Relaxed structures: amorphous Sn55In19Ge18Al8 oxide

A learned potential made each cell by melting and quenching, and DFT then relaxed it at 0 K.

A cell of the glass, with its volume free (Al3Ge6In7O65Sn19), relaxed in r2SCAN+rVV10:
100
Lattice="10.7653 0 0 0 10.7653 0 0 0 10.7653" pbc="T T T"
O 6.355 5.973 0.068
Ge 0.396 9.678 0.126
O 9.359 9.583 0.516
O 3.477 10.123 0.461
Sn 2.345 1.088 0.648
O 4.613 3.807 0.674
O 1.338 8.168 0.745
O 9.066 6.614 0.754
Sn 7.797 4.916 1.029
Al 4.804 5.665 0.961
O 1.918 2.951 1.065
O 0.38 5.336 1.32
O 9.859 2.704 1.563
Sn 3.199 8.124 1.611
O 0.853 10.762 1.599
O 7.577 0.093 1.665
O 7.127 2.905 1.668
Ge 0.536 3.637 1.818
O 4.12 1.356 2.123
O 3.55 6.169 2.184
Ge 8.83 9.518 2.238
O 5.947 5.072 2.365
O 4.93 8.861 2.517
Sn 5.185 3.051 2.578
Sn 8.494 1.781 2.658
Sn 10.106 6.567 2.704
O 7.858 8.167 2.717
O 10.353 8.582 2.757
O 8.554 5.155 2.917
O 2.553 9.444 3.071
O 9.409 0.035 3.379
Sn 4.203 10.554 3.391
O 0.89 4.023 3.511
O 1.339 6.806 3.463
Sn 0.703 10.15 3.572
O 3.787 3.703 3.83
Sn 2.648 5.274 3.84
O 1.278 1.207 4.062
In 6.522 8.754 4.114
O 6.462 3.033 4.177
Sn 6.806 5.022 4.244
O 6.029 0.051 4.255
O 9.056 2.431 4.476
O 6.046 6.812 4.528
O 10.01 6.415 4.78
In 10.284 4.059 5.138
O 3.393 6.759 5.066
O 3.647 0.445 5.264
O 0.979 9.256 5.329
Sn 1.123 7.255 5.48
O 8.157 4.763 5.67
O 1.485 5.187 5.739
O 5.039 8.827 5.765
Sn 1.96 1.477 5.872
In 7.622 2.224 5.956
O 5.434 5.111 6.036
Ge 4.906 6.984 5.965
O 7.695 8.108 6.042
Sn 5.332 0.022 6.367
O 7.395 0.147 6.531
O 0.397 2.694 6.526
Sn 8.856 6.499 6.529
O 5.623 2.064 6.568
O 2.883 3.035 6.716
O 10.155 7.967 6.975
Sn 8.69 9.484 7.131
Sn 4.676 3.71 7.166
O 10.186 5.066 7.219
O 2.106 7.602 7.166
O 10.168 10.716 7.24
O 1.876 0.57 7.593
Sn 1.39 4.339 7.673
In 1.169 9.409 7.69
O 8.306 2.963 7.8
O 5.045 7.081 7.832
O 3.387 4.889 8.242
O 5.069 10.737 8.345
O 8.201 6.016 8.413
In 10.615 1.502 8.503
Al 9.176 4.363 8.556
Sn 3.154 6.867 8.769
O 5.769 3.465 8.894
O 7.887 9.014 8.903
O 3.068 8.885 8.993
O 0.066 3.5 9.073
O 1.366 5.914 9.131
Al 7.516 2.486 9.347
In 6.69 7.277 9.251
O 0.092 8.707 9.406
O 8.631 1.065 9.537
Ge 4.35 9.851 9.659
O 3.45 1.726 9.842
O 0.948 0.399 10.008
O 8.318 3.917 10.126
Ge 4.887 2.596 10.163
O 6.292 1.503 10.317
In 0.036 6.774 10.361
O 5.855 9.145 10.389
Sn 7.508 10.425 10.386
O 3.947 6.928 10.667

A cell of the glass, with its volume free (Al3Ge6In7O65Sn19), relaxed in r2SCAN+rVV10:
100
Lattice="10.855 0 0 0 10.855 0 0 0 10.855" pbc="T T T"
O 2.541 7.563 0.103
O 8.207 9.083 0.054
O 2.057 3.398 0.338
O 4.459 2.156 0.456
Ge 3.931 0.456 1.022
O 5.302 8.064 1.027
O 5.754 0.078 1.077
In 0.639 4.946 1.149
O 4.573 4.952 1.071
O 0.06 1.452 1.318
In 9.184 7.62 1.263
O 7.252 2.973 1.39
Sn 9.099 2.247 1.545
O 0.303 6.974 1.63
O 0.738 9.907 1.633
Sn 3.488 3.383 1.758
Sn 1.866 8.306 1.816
O 9.821 4.136 1.99
In 6.434 4.774 2.031
O 8.578 0.225 2.09
O 2.88 1.432 2.245
O 3.457 9.809 2.185
O 7.716 6.533 2.272
O 2.145 4.7 2.61
O 3.105 7.085 2.894
Sn 6.77 10.803 2.881
O 4.985 3.476 3.082
In 4.956 8.119 3.111
Sn 10.349 10.733 3.055
O 9.744 8.744 3.23
O 9.823 2.005 3.49
O 6.718 9.036 3.66
O 5.041 0.593 3.75
O 5.761 6.236 3.846
Sn 3.087 0.223 3.881
O 7.674 4.329 3.896
Ge 2.11 5.834 4.023
Ge 7.675 6.129 4.041
Sn 9.745 3.93 4.138
O 7.266 1.511 4.198
O 9.527 6.024 4.166
O 1.165 0.022 4.29
O 1.139 7.222 4.44
Al 10.316 7.561 4.408
Sn 5.418 2.364 4.64
O 0.823 4.354 4.717
O 3.638 9.32 4.733
O 3.329 2.005 5.067
O 9.694 0.005 5.223
O 3.175 5.216 5.317
O 7.5 6.558 5.762
Al 0.459 0.325 5.891
Sn 8.252 1.189 5.941
O 5.428 3.849 5.895
In 5.225 5.929 5.909
O 9.131 3.097 5.961
Sn 2.171 3.439 6.011
O 9.715 8.055 6.011
O 5.492 8.008 6.282
O 0.778 1.945 6.426
Ge 4.005 8.938 6.405
O 7.065 10.282 6.451
O 6.314 1.698 6.66
Sn 7.592 8.344 6.659
O 2.797 7.826 6.928
O 0.923 9.932 7.004
O 4.291 10.426 7.281
Ge 10.602 8.752 7.401
O 0.992 4.321 7.497
Ge 5.857 0.22 7.73
Sn 10.25 2.976 7.698
O 3.364 3.243 7.766
O 9.061 1.272 7.855
Sn 5.423 3.32 7.865
O 5.773 5.334 7.871
O 9.053 9.344 7.967
O 9.288 4.801 8.267
O 0.321 7.421 8.417
O 7.381 7.473 8.446
O 5.272 1.501 8.869
In 2.486 7.511 8.87
Sn 7.458 5.492 9.069
Al 10.293 6.021 9.135
O 6.752 10.262 9.115
Sn 2.084 3.947 9.239
O 0.656 2.341 9.265
O 6.874 3.546 9.301
O 3.31 5.571 9.327
O 4.655 7.996 9.308
Sn 8.84 10.603 9.524
O 10.778 10.279 9.735
O 0.703 5.244 9.983
Sn 6.458 8.4 10.139
O 9.065 6.354 10.325
O 2.838 0.063 10.532
O 8.492 1.42 10.542
Sn 1.011 0.788 10.61
In 6.421 1.903 10.622
O 6.427 6.245 10.596
Sn 4.374 6.553 10.807

A cell of the glass, with its volume free (Al2Ge7In6O64Sn19), relaxed in r2SCAN+rVV10:
98
Lattice="10.708 0 0 0 10.708 0 0 0 10.708" pbc="T T T"
O 6.221 7.056 0.19
Ge 5.927 5.104 0.318
O 6.522 0.481 0.4
In 7.562 2.359 0.353
O 5.618 3.272 0.355
O 1.312 0.961 0.596
Ge 3.973 2.563 0.586
Sn 9.219 5.46 0.73
Ge 10.38 0.342 0.766
O 3.189 6.905 0.828
O 0.472 6.018 0.912
O 9.266 1.58 1.269
Sn 1.752 4.461 1.366
O 8.31 3.918 1.64
O 5.143 8.978 1.566
Sn 1.543 7.57 1.73
O 10.173 9.615 1.715
Ge 5.69 10.582 1.941
O 8.373 6.835 2.022
O 3.2 3.179 2.068
O 5.921 5.298 2.055
O 4.658 1.329 2.152
O 0.57 3.3 2.387
In 6.121 7.385 2.506
O 2.233 5.79 2.798
O 1.999 9.221 2.831
O 7.041 10.332 2.989
Sn 9.588 2.768 3.083
O 0.091 7.593 3.293
O 7.597 2.403 3.561
Sn 10.673 9.623 3.668
O 9.674 0.691 3.778
Sn 3.699 2.236 3.866
Sn 6.903 4.389 3.85
O 9.074 4.728 3.916
Sn 8.999 6.916 3.942
O 4.453 7.269 3.895
Al 7.9 0.693 4.025
O 4.973 4.032 4.074
O 4.413 10.242 4.052
O 7.019 6.421 4.257
Sn 3.488 5.522 4.408
Sn 3.116 8.735 4.459
O 2.557 3.77 4.646
O 9.01 8.87 4.729
O 2.126 1.285 4.865
O 10.016 2.773 5.225
O 2.255 7.002 5.2
O 1.266 9.531 5.287
O 4.868 1.803 5.458
O 7.322 0.338 5.631
Ge 9.446 4.502 5.794
O 9.563 6.384 5.805
Sn 5.33 10.47 5.807
Sn 1.304 2.775 5.927
O 7.616 4.038 5.922
O 0.566 4.634 6.127
O 6.386 8.644 6.076
O 4.242 5.553 6.369
O 3.873 8.985 6.356
In 0.862 6.608 6.623
Sn 8.214 9.408 6.575
O 10.01 10.545 6.832
Sn 5.007 7.351 6.938
Ge 0.959 9.902 6.971
Al 4.442 2.249 7.132
O 2.869 3.067 7.344
O 4.901 0.617 7.61
O 9.235 4.652 7.749
O 6.627 6.105 7.668
O 0.824 8.325 7.756
O 0.199 2.503 7.909
Sn 7.168 4.156 7.928
O 5.265 3.524 8.021
O 8.791 8.107 7.986
O 1.854 0.187 8.067
O 7.621 10.519 8.215
In 9.244 1.168 8.288
O 3.476 6.955 8.329
Sn 3.419 4.808 8.376
O 1.335 5.307 8.477
Ge 0.003 4.114 8.66
O 5.82 8.348 8.713
O 7.816 2.511 8.966
Sn 7.426 7.166 9.161
In 5.788 10.53 9.272
In 10.354 8.498 9.495
O 4.703 5.479 9.822
O 9.95 10.575 9.814
O 3.973 9.528 9.874
O 7.443 4.995 10.004
Sn 2.345 10.59 10.001
O 3.835 1.302 10.11
Sn 4.297 7.594 10.114
O 9.147 6.995 10.161
O 10.219 3.992 10.319
O 2.786 3.799 10.406
O 1.364 8.801 10.627

A cell of the glass, with its volume free (Al3Ge6In7O65Sn19), relaxed in r2SCAN+rVV10:
100
Lattice="10.881 0 0 0 10.881 0 0 0 10.881" pbc="T T T"
O 4.492 8.11 0.089
O 5.705 1.483 0.216
Sn 1.77 0.918 0.422
O 8.163 2.771 0.38
Ge 6.228 8.633 0.384
O 3.476 10.502 0.35
Sn 8.42 6.56 0.555
O 0.108 1.963 0.801
Ge 3.336 8.95 1.249
O 2.889 2.364 1.254
O 6.151 4.226 1.262
O 3.829 5.9 1.346
O 9.362 8.253 1.345
O 1.678 8.538 1.434
O 6.674 7.165 1.475
Sn 2.67 4.289 1.646
O 6.68 9.888 1.575
O 9.036 5.021 1.7
Ge 6.063 0.656 1.768
Sn 7.688 3.506 2.246
O 1.973 0.367 2.419
In 5.5 5.743 2.644
O 4.358 8.714 2.632
O 7.35 1.512 2.711
O 10.091 10.68 2.736
Al 3.308 1.65 2.848
O 1.132 4.105 2.788
O 4.753 0.694 2.876
O 3.978 3.54 3.051
O 9.388 2.955 3.248
Sn 10.303 4.795 3.241
O 10.605 6.79 3.239
Sn 9.34 8.795 3.237
O 7.217 4.947 3.706
Al 0.952 10.58 3.681
O 2.417 7.071 3.774
Sn 9.048 1.095 3.984
O 0.254 9.026 4.282
O 8.241 10.148 4.421
O 2.762 1.883 4.54
Ge 0.872 7.371 4.455
Sn 3.715 8.389 4.479
O 4.627 5.621 4.58
O 8.24 7.635 4.569
O 0.131 0.924 4.734
O 2.672 10.084 4.777
Sn 3.804 3.807 5.027
Al 7.997 5.887 4.987
O 9.62 5.148 5.106
O 5.587 8.054 5.111
O 1.729 4.128 5.396
O 5.117 2.287 5.507
O 8.266 1.862 5.716
Sn 7.098 9.14 5.693
Sn 1.177 2.166 5.814
In 3.864 0.453 5.987
O 0.651 6.95 6.115
O 5.914 10.744 6.121
O 3.35 7.629 6.329
O 7.101 5.946 6.509
O 10.522 3.164 6.554
Sn 0.344 5.079 6.602
In 5.012 6.288 6.588
Sn 6.497 1.748 6.818
O 4.132 4.377 6.95
O 2.618 1.803 7.093
O 1.425 9.407 7.418
O 7.672 8.55 7.514
O 10.725 0.761 7.573
Sn 9.218 2.132 7.631
O 7.882 0.556 7.927
O 7.468 3.151 8.018
O 9.911 5.503 8.026
Sn 3.035 8.457 8.093
O 3.967 10.221 8.06
O 1.588 4.407 8.198
In 8.126 6.522 8.225
O 5.127 1.949 8.399
Sn 3.302 3.224 8.424
Ge 0.314 10.215 8.437
O 4.51 6.994 8.574
O 9.944 9.033 8.938
Sn 8.042 9.854 9.13
O 10.039 2.812 9.374
O 2.11 7.528 9.642
Sn 4.585 0.442 9.669
O 2.842 1.638 9.675
O 4.432 4.335 9.742
In 0.124 4.732 9.708
O 6.101 9.939 9.849
O 7.559 5.452 9.92
In 6.474 3.56 10.057
O 0.929 10.35 10.13
Sn 3.583 6.173 10.203
O 7.634 8.092 10.182
O 8.982 0.187 10.457
O 10.228 6.47 10.534
Ge 9.525 1.79 10.777
O 1.926 4.941 10.785
In 0.274 8.315 10.814

A cell of the glass, with its volume free (Al3Ge6In7O67Sn20), relaxed in r2SCAN+rVV10:
103
Lattice="10.9038 0 0 0 10.9038 0 0 0 10.9038" pbc="T T T"
Sn 3.747 0.24 0.335
O 7.759 5.458 0.367
In 3.502 5.738 0.398
O 9.678 1.221 0.531
O 5.456 6.548 0.78
O 4.144 2.13 0.921
O 2.272 7.442 0.942
O 1.825 10.647 0.886
In 9.102 9.761 1.031
O 0.031 8.531 1.225
Ge 9.239 6.18 1.33
O 8.349 7.737 1.259
O 7.03 3.063 1.452
Sn 0.656 1.304 1.555
O 7.551 0.257 1.843
O 2.17 3.913 1.924
Sn 6.475 5.093 2.01
Sn 8.63 1.982 2.144
O 4.578 4.476 2.075
O 10.856 6.019 2.213
O 4.404 10.697 2.239
Ge 1.069 7.472 2.33
O 10.534 2.922 2.366
Ge 3.604 2.957 2.381
O 10.308 0 2.56
O 8.457 5.226 2.723
O 2.271 1.533 2.759
Ge 6.105 10.568 2.753
O 6.446 8.904 2.859
Sn 0.812 4.355 3.259
O 2.122 6.151 3.291
O 6.203 6.442 3.567
O 9.282 8.338 3.678
O 1.218 8.546 3.715
O 4.223 2.304 3.985
O 8.382 2.596 4.053
Sn 3.128 0.354 4.185
Sn 7.449 7.935 4.242
O 6.201 0.474 4.272
Sn 10.561 9.746 4.277
O 6.52 4.199 4.439
Sn 8.532 4.646 4.718
O 10.493 4.976 4.663
O 1.146 0.148 4.789
Ge 2.902 6.412 4.831
O 4.175 9.805 4.801
O 8.931 10.886 4.795
O 3.883 4.875 4.86
Sn 6.53 2.214 5.002
Al 5.501 5.644 5.015
O 1.593 3.331 5.112
O 4.368 7.233 5.276
O 8.14 6.46 5.52
Sn 3.53 3.142 5.897
O 1.723 6.296 6.07
O 6.53 8.347 6.082
Al 4.749 8.854 6.136
O 3.084 1.134 6.261
Ge 8.845 0.118 6.507
O 5.372 2.792 6.472
In 0.384 4.469 6.528
O 10.336 9.657 6.501
In 0.94 1.187 6.559
O 7.541 1.444 6.605
O 9.032 3.991 6.611
O 6.013 5.66 6.711
Al 7.297 6.966 7.136
O 3.233 8.751 7.163
O 9.882 1.318 7.422
O 3.419 4.16 7.669
O 5.241 10.215 7.675
O 8.212 10.003 7.826
O 1.113 2.894 7.916
Sn 8.168 2.845 8.01
In 2.253 6.991 7.95
O 0.372 5.748 8.08
O 8.767 7.287 8.101
Sn 3.26 10.554 8.107
O 1.304 0.052 8.285
Sn 9.957 8.784 8.284
Sn 5.138 5.127 8.463
O 6.384 6.81 8.791
O 6.681 3.85 8.9
O 0.872 8.14 8.969
Sn 6.68 10.564 9.033
O 3.748 6.445 9.219
O 3.616 1.332 9.283
Sn 2.631 3.089 9.35
O 7.604 1.426 9.366
O 9.629 3.255 9.412
In 10.612 1.212 9.462
Sn 10.81 4.8 9.704
O 3.257 9.576 9.972
O 10.251 9.967 9.971
O 4.42 4.009 10.114
O 1.807 4.706 10.264
O 7.42 9.208 10.315
In 6.014 2.531 10.549
O 5.641 0.366 10.609
O 1.223 2.102 10.632
Sn 6.99 7.276 10.612
O 10.11 6.286 10.687
Sn 1.362 9.001 10.687

A cell of the glass, with its volume free (Al2Ge7In6O64Sn19), relaxed in r2SCAN+rVV10:
98
Lattice="10.8126 0 0 0 10.8126 0 0 0 10.8126" pbc="T T T"
Al 1.98 10.017 0.115
O 10.09 2.686 0.306
O 2.931 6.213 0.443
O 5.296 0.104 0.557
Sn 6.703 4.209 0.675
O 3.312 8.998 0.827
Sn 8.965 1.108 0.886
Sn 3.015 4.31 1.04
O 5.788 8.437 1.143
In 10.304 4.498 1.517
O 3.464 2.372 1.586
O 7.625 2.508 1.602
O 4.902 4.521 1.69
O 1.079 9.966 1.669
O 7.803 10.297 1.675
Al 4.593 9.752 1.856
In 0.428 7.9 1.98
O 9.744 6.419 2.181
O 1.475 4.402 2.417
O 7.136 5.173 2.471
O 9.633 1.073 2.831
O 4.074 0.308 2.985
O 1.778 6.963 3.15
Ge 3.307 1.858 3.324
O 9.402 3.984 3.36
O 10.183 9.079 3.43
Sn 8.278 9.437 3.414
Sn 0.563 0.003 3.472
O 1.579 1.709 3.463
O 4.906 8.998 3.492
Sn 5.56 4.455 3.63
Sn 8.206 2.348 3.748
Sn 8.626 5.869 3.742
O 7.407 7.664 3.732
O 3.512 3.601 3.937
O 6.248 2.688 4.04
Ge 1.907 4.402 4.147
O 4.608 6.06 4.094
O 2.084 9.672 4.301
O 7.547 0.186 4.438
Sn 5.589 7.601 4.731
Sn 1.92 7.713 4.913
Sn 3.947 10.172 4.911
O 7.162 5.234 5.123
O 3.8 1.343 5.239
O 9.891 6.399 5.178
O 0.872 3.597 5.343
O 10.757 0.259 5.385
O 2.151 5.696 5.385
O 8.79 2.459 5.643
O 3.725 8.132 5.701
O 8.515 8.944 5.852
O 5.784 9.546 5.906
Ge 7.411 10.278 6.076
Sn 10.603 2.046 6.278
O 0.774 8.368 6.387
O 5.9 7.072 6.681
Ge 6.857 5.6 6.815
Sn 9.807 7.442 6.829
O 3.167 3.344 6.927
Ge 3.283 1.473 7.023
O 3.415 10.382 7.011
Sn 1.559 4.684 7.084
O 1.53 1.309 7.234
O 7.071 0.51 7.409
In 0.776 10.188 7.45
O 6.01 4.356 7.614
In 4.586 8.679 7.673
O 9.865 0.824 7.849
O 0.088 3.486 7.791
O 8.266 6.214 7.75
O 0.326 6.177 7.874
O 2.948 5.435 8.331
O 9.677 8.844 8.256
Ge 8.279 1.266 8.435
O 4.443 1.768 8.382
Sn 4.348 3.903 8.553
O 8.29 2.976 8.692
O 3.393 7.87 9.133
O 6.038 8.573 9.25
O 1.123 9.415 9.413
Sn 9.895 3.863 9.473
In 1.603 6.659 9.554
In 7.615 6.788 9.697
O 7.706 0.641 10.014
Ge 10.157 9.041 9.967
O 3.088 3.409 10.083
O 2.616 0.616 10.247
O 5.66 3.078 10.189
O 5.84 5.93 10.353
O 0.508 4.9 10.463
Sn 4.209 1.623 10.552
O 8.441 4.976 10.577
O 8.448 8.449 10.553
Sn 6.843 9.726 10.741
O 10.101 10.631 10.701
Sn 4.472 7.461 10.765
O 0.11 7.609 10.762
